Relaxed surfaces of AlPt9Co4Fe2 (P4/mmm)

Miller indices refer to the conventional cell with roughly a = 3.8 Å, c = 15.0 Å. A slab's termination, or an adsorbate's site, needn't be the most stable one. Unless it was free, the lattice is the bulk crystal's, which may come from another functional.

A (114) slab with H added as an adsorbate (4 Al, 16 Co, 8 Fe, 1 H and 36 Pt atoms, net moment 39.6 μB), relaxed in RPBE with the first 32 atoms held:
65
Lattice="5.5198 0 0 0 18.695 0 0 0 21.0696" pbc="T T F"
Fe 0 2.854 5.92
Fe 2.76 2.858 5.889
Pt 1.384 5.177 5.911
Pt 4.136 5.177 5.911
Pt 1.398 9.78 5.906
Pt 4.121 9.78 5.906
Pt 2.76 12.178 5.92
Pt 1.383 0.587 5.961
Pt 4.137 0.587 5.961
Co 0 7.422 5.994
Co 2.76 7.422 5.987
Pt 1.373 14.635 6.035
Pt 4.146 14.635 6.035
Al 0 12.161 6.074
Co 0 16.852 6.102
Co 2.76 16.851 6.141
Fe 0 1.186 8.112
Fe 2.76 1.189 8.109
Pt 1.383 3.485 8.116
Pt 4.137 3.485 8.116
Co 0 5.805 8.067
Co 2.76 5.843 8.065
Pt 1.378 8.095 8.097
Pt 4.142 8.095 8.097
Al 2.76 10.593 8.075
Pt 0 10.528 8.218
Co 0 15.302 8.182
Co 2.76 15.272 8.179
Pt 1.382 13.012 8.303
Pt 4.138 13.012 8.303
Pt 1.38 17.6 8.25
Pt 4.14 17.6 8.25
Pt 1.38 1.858 10.318
Pt 4.139 1.858 10.318
Pt 1.377 6.448 10.265
Pt 4.143 6.448 10.265
Co 0 4.185 10.388
Co 2.76 4.161 10.378
Pt 2.76 8.924 10.382
Al 0 8.88 10.516
Pt 1.384 11.35 10.467
Pt 4.135 11.35 10.467
Co 0 13.603 10.507
Co 2.76 13.65 10.501
Pt 1.377 15.973 10.45
Pt 4.142 15.973 10.45
Fe 0 18.27 10.461
Fe 2.76 18.271 10.457
Co 0 2.599 12.427
Co 2.76 2.599 12.467
Pt 1.387 4.808 12.528
Pt 4.133 4.808 12.528
Al 2.76 7.276 12.495
Pt 1.377 0.176 12.608
Pt 4.143 0.176 12.608
Pt 0 7.256 12.641
Co 2.76 12.045 12.567
Co 0 12.065 12.574
Fe 2.76 16.609 12.647
Pt 1.384 9.664 12.722
Pt 4.136 9.664 12.722
Pt 1.377 14.289 12.655
Pt 4.142 14.289 12.655
Fe 0 16.601 12.678
H 0 9.841 13.82

A (114) slab with H added as an adsorbate (4 Al, 16 Co, 8 Fe, 1 H and 36 Pt atoms, net moment 39.5 μB), relaxed in RPBE with the first 32 atoms held:
65
Lattice="5.5198 0 0 0 18.695 0 0 0 21.0696" pbc="T T F"
Fe 0 2.854 5.92
Fe 2.76 2.858 5.889
Pt 1.384 5.177 5.911
Pt 4.136 5.177 5.911
Pt 1.398 9.78 5.906
Pt 4.121 9.78 5.906
Pt 2.76 12.178 5.92
Pt 1.383 0.587 5.961
Pt 4.137 0.587 5.961
Co 0 7.422 5.994
Co 2.76 7.422 5.987
Pt 1.373 14.635 6.035
Pt 4.146 14.635 6.035
Al 0 12.161 6.074
Co 0 16.852 6.102
Co 2.76 16.851 6.141
Fe 0 1.186 8.112
Fe 2.76 1.189 8.109
Pt 1.383 3.485 8.116
Pt 4.137 3.485 8.116
Co 0 5.805 8.067
Co 2.76 5.843 8.065
Pt 1.378 8.095 8.097
Pt 4.142 8.095 8.097
Al 2.76 10.593 8.075
Pt 0 10.528 8.218
Co 0 15.302 8.182
Co 2.76 15.272 8.179
Pt 1.382 13.012 8.303
Pt 4.138 13.012 8.303
Pt 1.38 17.6 8.25
Pt 4.14 17.6 8.25
Pt 1.381 1.861 10.318
Pt 4.139 1.861 10.318
Pt 1.374 6.454 10.273
Pt 4.145 6.454 10.273
Co 0 4.19 10.389
Co 2.76 4.163 10.382
Pt 2.76 8.932 10.359
Al 0 8.866 10.517
Pt 1.382 11.356 10.47
Pt 4.138 11.356 10.47
Co 0 13.606 10.509
Co 2.76 13.649 10.502
Pt 1.377 15.973 10.451
Pt 4.142 15.973 10.451
Fe 0 18.271 10.461
Fe 2.76 18.272 10.458
Co 0 2.601 12.427
Co 2.76 2.603 12.467
Pt 1.385 4.81 12.53
Pt 4.135 4.81 12.53
Al 2.76 7.28 12.481
Pt 1.377 0.176 12.608
Pt 4.143 0.176 12.608
Co 2.76 12.028 12.568
Co 0 12.055 12.575
Fe 2.76 16.606 12.647
Pt 0 7.248 12.712
Pt 1.377 9.676 12.701
Pt 4.143 9.676 12.701
Pt 1.377 14.285 12.657
Pt 4.143 14.285 12.657
Fe 0 16.6 12.679
H 5.519 8.908 13.695

A (114) slab with H added as an adsorbate (4 Al, 16 Co, 8 Fe, 1 H and 36 Pt atoms, net moment 39.6 μB), relaxed in RPBE with the first 32 atoms held:
65
Lattice="5.5198 0 0 0 18.695 0 0 0 21.0696" pbc="T T F"
Fe 0 2.854 5.92
Fe 2.76 2.858 5.889
Pt 1.384 5.177 5.911
Pt 4.136 5.177 5.911
Pt 1.398 9.78 5.906
Pt 4.121 9.78 5.906
Pt 2.76 12.178 5.92
Pt 1.383 0.587 5.961
Pt 4.137 0.587 5.961
Co 0 7.422 5.994
Co 2.76 7.422 5.987
Pt 1.373 14.635 6.035
Pt 4.146 14.635 6.035
Al 0 12.161 6.074
Co 0 16.852 6.102
Co 2.76 16.851 6.141
Fe 0 1.186 8.112
Fe 2.76 1.189 8.109
Pt 1.383 3.485 8.116
Pt 4.137 3.485 8.116
Co 0 5.805 8.067
Co 2.76 5.843 8.065
Pt 1.378 8.095 8.097
Pt 4.142 8.095 8.097
Al 2.76 10.593 8.075
Pt 0 10.528 8.218
Co 0 15.302 8.182
Co 2.76 15.272 8.179
Pt 1.382 13.012 8.303
Pt 4.138 13.012 8.303
Pt 1.38 17.6 8.25
Pt 4.14 17.6 8.25
Pt 1.38 1.865 10.318
Pt 4.14 1.866 10.319
Pt 4.142 6.45 10.263
Pt 1.378 6.457 10.269
Pt 2.774 8.942 10.343
Co 0.004 4.195 10.391
Co 2.758 4.164 10.387
Al 0.007 8.866 10.489
Pt 1.392 11.368 10.471
Pt 4.147 11.384 10.485
Co 0.005 13.627 10.491
Co 2.765 13.664 10.491
Pt 1.378 15.976 10.466
Pt 4.143 15.982 10.452
Fe 0.002 18.277 10.46
Fe 2.76 18.281 10.456
Co 0.007 2.615 12.428
Co 2.753 2.614 12.467
Pt 1.386 4.833 12.536
Pt 4.133 4.821 12.534
Al 2.759 7.292 12.498
Pt 1.376 0.191 12.609
Pt 4.143 0.192 12.606
Co 0 12.02 12.605
Co 2.772 12.022 12.592
Pt 4.148 14.298 12.645
Fe 2.764 16.623 12.648
Pt 5.498 7.276 12.656
Pt 1.377 9.643 12.65
Pt 4.172 9.68 12.656
Pt 1.375 14.323 12.682
Fe 5.517 16.622 12.678
H 1.391 12.846 13.601

A (114) slab with OH added as an adsorbate (4 Al, 16 Co, 8 Fe, 1 H, 1 O and 36 Pt atoms, net moment 39.8 μB), relaxed in RPBE with the first 32 atoms held:
66
Lattice="5.5198 0 0 0 18.695 0 0 0 21.0696" pbc="T T F"
Fe 0 2.854 5.92
Fe 2.76 2.858 5.889
Pt 1.384 5.177 5.911
Pt 4.136 5.177 5.911
Pt 1.398 9.78 5.906
Pt 4.121 9.78 5.906
Pt 2.76 12.178 5.92
Pt 1.383 0.587 5.961
Pt 4.137 0.587 5.961
Co 0 7.422 5.994
Co 2.76 7.422 5.987
Pt 1.373 14.635 6.035
Pt 4.146 14.635 6.035
Al 0 12.161 6.074
Co 0 16.852 6.102
Co 2.76 16.851 6.141
Fe 0 1.186 8.112
Fe 2.76 1.189 8.109
Pt 1.383 3.485 8.116
Pt 4.137 3.485 8.116
Co 0 5.805 8.067
Co 2.76 5.843 8.065
Pt 1.378 8.095 8.097
Pt 4.142 8.095 8.097
Al 2.76 10.593 8.075
Pt 0 10.528 8.218
Co 0 15.302 8.182
Co 2.76 15.272 8.179
Pt 1.382 13.012 8.303
Pt 4.138 13.012 8.303
Pt 1.38 17.6 8.25
Pt 4.14 17.6 8.25
Pt 1.379 1.886 10.297
Pt 4.138 1.861 10.306
Pt 1.38 6.45 10.262
Pt 4.145 6.468 10.267
Co 2.774 4.173 10.382
Co 5.505 4.205 10.385
Pt 2.746 8.934 10.353
Pt 4.134 11.349 10.447
Al 0.007 8.872 10.493
Pt 1.381 11.378 10.48
Co 5.501 13.632 10.467
Co 2.774 13.675 10.471
Pt 1.373 16.001 10.521
Pt 4.139 16.002 10.502
Fe 0.001 18.268 10.462
Fe 2.759 18.272 10.459
Co 5.481 2.638 12.422
Co 2.797 2.638 12.458
Pt 1.389 4.825 12.529
Pt 4.136 4.86 12.538
Al 2.755 7.292 12.501
Pt 4.15 0.193 12.605
Pt 1.382 0.35 12.561
Co 2.827 11.993 12.57
Co 5.448 11.992 12.58
Pt 1.375 14.144 12.592
Pt 4.149 14.272 12.64
Pt 0.024 7.28 12.656
Pt 4.16 9.649 12.661
Pt 1.362 9.683 12.668
Fe 0.025 16.615 12.846
Fe 2.741 16.622 12.812
O 1.403 16.576 14.313
H 1.413 17.39 14.85

A (114) slab with OH added as an adsorbate (4 Al, 16 Co, 8 Fe, 1 H, 1 O and 36 Pt atoms, net moment 39.9 μB), relaxed in RPBE with the first 32 atoms held:
66
Lattice="5.5198 0 0 0 18.695 0 0 0 21.0696" pbc="T T F"
Fe 0 2.854 5.92
Fe 2.76 2.858 5.889
Pt 1.384 5.177 5.911
Pt 4.136 5.177 5.911
Pt 1.398 9.78 5.906
Pt 4.121 9.78 5.906
Pt 2.76 12.178 5.92
Pt 1.383 0.587 5.961
Pt 4.137 0.587 5.961
Co 0 7.422 5.994
Co 2.76 7.422 5.987
Pt 1.373 14.635 6.035
Pt 4.146 14.635 6.035
Al 0 12.161 6.074
Co 0 16.852 6.102
Co 2.76 16.851 6.141
Fe 0 1.186 8.112
Fe 2.76 1.189 8.109
Pt 1.383 3.485 8.116
Pt 4.137 3.485 8.116
Co 0 5.805 8.067
Co 2.76 5.843 8.065
Pt 1.378 8.095 8.097
Pt 4.142 8.095 8.097
Al 2.76 10.593 8.075
Pt 0 10.528 8.218
Co 0 15.302 8.182
Co 2.76 15.272 8.179
Pt 1.382 13.012 8.303
Pt 4.138 13.012 8.303
Pt 1.38 17.6 8.25
Pt 4.14 17.6 8.25
Pt 1.379 1.889 10.3
Pt 4.139 1.861 10.306
Pt 1.38 6.449 10.26
Pt 4.145 6.473 10.268
Co 2.775 4.176 10.38
Co 5.502 4.207 10.385
Pt 2.741 8.936 10.352
Pt 4.134 11.348 10.446
Al 0.005 8.874 10.493
Pt 1.381 11.382 10.48
Co 5.493 13.633 10.465
Co 2.782 13.676 10.468
Pt 1.374 15.998 10.516
Pt 4.14 16.002 10.502
Fe 0.002 18.267 10.462
Fe 2.758 18.271 10.46
Co 5.473 2.641 12.42
Co 2.8 2.64 12.458
Pt 1.387 4.823 12.527
Pt 4.134 4.867 12.539
Al 2.756 7.294 12.502
Pt 4.15 0.193 12.596
Pt 1.382 0.344 12.558
Co 2.831 11.997 12.571
Co 5.443 11.995 12.582
Pt 1.376 14.138 12.589
Pt 4.148 14.277 12.648
Pt 0.033 7.283 12.658
Pt 4.158 9.645 12.658
Pt 1.361 9.692 12.668
Fe 0.031 16.613 12.848
Fe 2.736 16.628 12.814
O 1.401 16.61 14.324
H 1.419 15.772 14.826

A (114) slab (4 Al, 16 Co, 8 Fe and 36 Pt atoms, net moment 39.8 μB), relaxed in RPBE with the first 32 atoms held:
64
Lattice="5.5198 0 0 0 18.695 0 0 0 21.0696" pbc="T T F"
Fe 0 2.854 5.92
Fe 2.76 2.858 5.889
Pt 1.384 5.177 5.911
Pt 4.136 5.177 5.911
Pt 1.398 9.78 5.906
Pt 4.121 9.78 5.906
Pt 2.76 12.178 5.92
Pt 1.383 0.587 5.961
Pt 4.137 0.587 5.961
Co 0 7.422 5.994
Co 2.76 7.422 5.987
Pt 1.373 14.635 6.035
Pt 4.146 14.635 6.035
Al 0 12.161 6.074
Co 0 16.852 6.102
Co 2.76 16.851 6.141
Fe 0 1.186 8.112
Fe 2.76 1.189 8.109
Pt 1.383 3.485 8.116
Pt 4.137 3.485 8.116
Co 0 5.805 8.067
Co 2.76 5.843 8.065
Pt 1.378 8.095 8.097
Pt 4.142 8.095 8.097
Al 2.76 10.593 8.075
Pt 0 10.528 8.218
Co 0 15.302 8.182
Co 2.76 15.272 8.179
Pt 1.382 13.012 8.303
Pt 4.138 13.012 8.303
Pt 1.38 17.6 8.25
Pt 4.14 17.6 8.25
Pt 1.379 1.867 10.324
Pt 4.139 1.861 10.315
Pt 1.379 6.447 10.263
Pt 4.143 6.458 10.268
Co 2.763 4.164 10.387
Co 5.512 4.193 10.393
Pt 2.75 8.936 10.35
Al 0.001 8.87 10.494
Pt 1.381 11.373 10.477
Pt 4.137 11.363 10.471
Co 5.517 13.62 10.503
Co 2.76 13.658 10.502
Pt 1.378 15.981 10.453
Pt 4.143 15.98 10.452
Fe 2.759 18.278 10.455
Fe 5.519 18.273 10.459
Co 5.495 2.613 12.43
Co 2.778 2.612 12.465
Pt 1.384 4.817 12.533
Pt 4.131 4.84 12.538
Al 2.759 7.301 12.496
Pt 1.377 0.184 12.609
Pt 4.143 0.177 12.607
Co 2.775 12.04 12.576
Co 5.506 12.04 12.582
Fe 2.764 16.612 12.648
Pt 0.018 7.284 12.65
Pt 1.362 9.69 12.666
Pt 4.158 9.67 12.659
Pt 1.377 14.286 12.652
Pt 4.146 14.291 12.659
Fe 0 16.606 12.682
